Relaxed structures: WS2 on Mo0.25W0.75Se2

In the stack, the two sheets are strained by up to about 3% to share a cell.

The stack (Mo3S26Se24W22), relaxed in r2SCAN+rVV10:
75
Lattice="11.4472 0 0 5.7236 9.9135 0 0 0 23.947" pbc="T T F"
Se 1.908 0 6.999
Se 7.631 0 7.003
Se 4.769 1.652 6.999
Se 10.493 1.653 6.999
Se 1.908 3.304 7.003
Se 7.632 3.305 6.999
Se 4.769 4.957 7
Se 10.493 4.956 6.999
Se 7.631 6.609 7.003
Se 13.356 6.609 6.999
Se 4.769 8.261 6.999
Se 10.493 8.262 7
Mo 0 -0.001 8.664
W 5.716 0 8.666
W 2.866 1.645 8.666
W 8.588 1.659 8.665
Mo 5.724 3.305 8.666
W 11.441 3.305 8.665
W 2.866 4.963 8.666
W 8.589 4.951 8.666
W 5.716 6.609 8.666
Mo 11.448 6.609 8.665
W 8.589 8.267 8.666
W 14.312 8.255 8.666
Se 7.629 0.002 10.329
Se 4.77 1.65 10.334
Se 10.493 1.654 10.327
Se 1.911 3.303 10.327
Se 7.633 3.307 10.333
Se 4.769 4.957 10.335
Se 10.496 4.958 10.332
Se 7.631 6.609 10.33
Se 13.355 6.609 10.334
Se 10.493 8.261 10.334
Se 16.213 8.261 10.331
Se 7.631 9.91 10.329
S 2.071 0.682 13.824
S 10.436 1.44 13.827
S 7.354 2.201 13.82
S 4.272 2.968 13.819
S 12.634 3.731 13.822
S 9.553 4.49 13.821
S 6.473 5.253 13.818
S 14.84 6.016 13.819
S 11.757 6.779 13.818
S 8.676 7.543 13.819
S 5.597 8.304 13.822
S 13.961 9.064 13.82
S 10.877 9.831 13.818
W 0.31 0.17 15.385
W 8.675 0.932 15.385
W 5.593 1.695 15.383
W 2.511 2.459 15.384
W 10.876 3.22 15.385
W 7.794 3.982 15.384
W 4.713 4.746 15.383
W 13.078 5.509 15.383
W 9.996 6.271 15.383
W 6.915 7.033 15.383
W 15.28 7.795 15.384
W 12.197 8.558 15.382
W 9.116 9.321 15.383
S 2.071 0.679 16.948
S 10.437 1.441 16.948
S 7.354 2.204 16.947
S 4.273 2.966 16.946
S 12.638 3.729 16.946
S 9.556 4.491 16.946
S 6.474 5.254 16.947
S 14.839 6.016 16.946
S 11.758 6.779 16.947
S 8.675 7.542 16.946
S 5.594 8.304 16.946
S 13.958 9.066 16.947
S 10.876 9.83 16.946
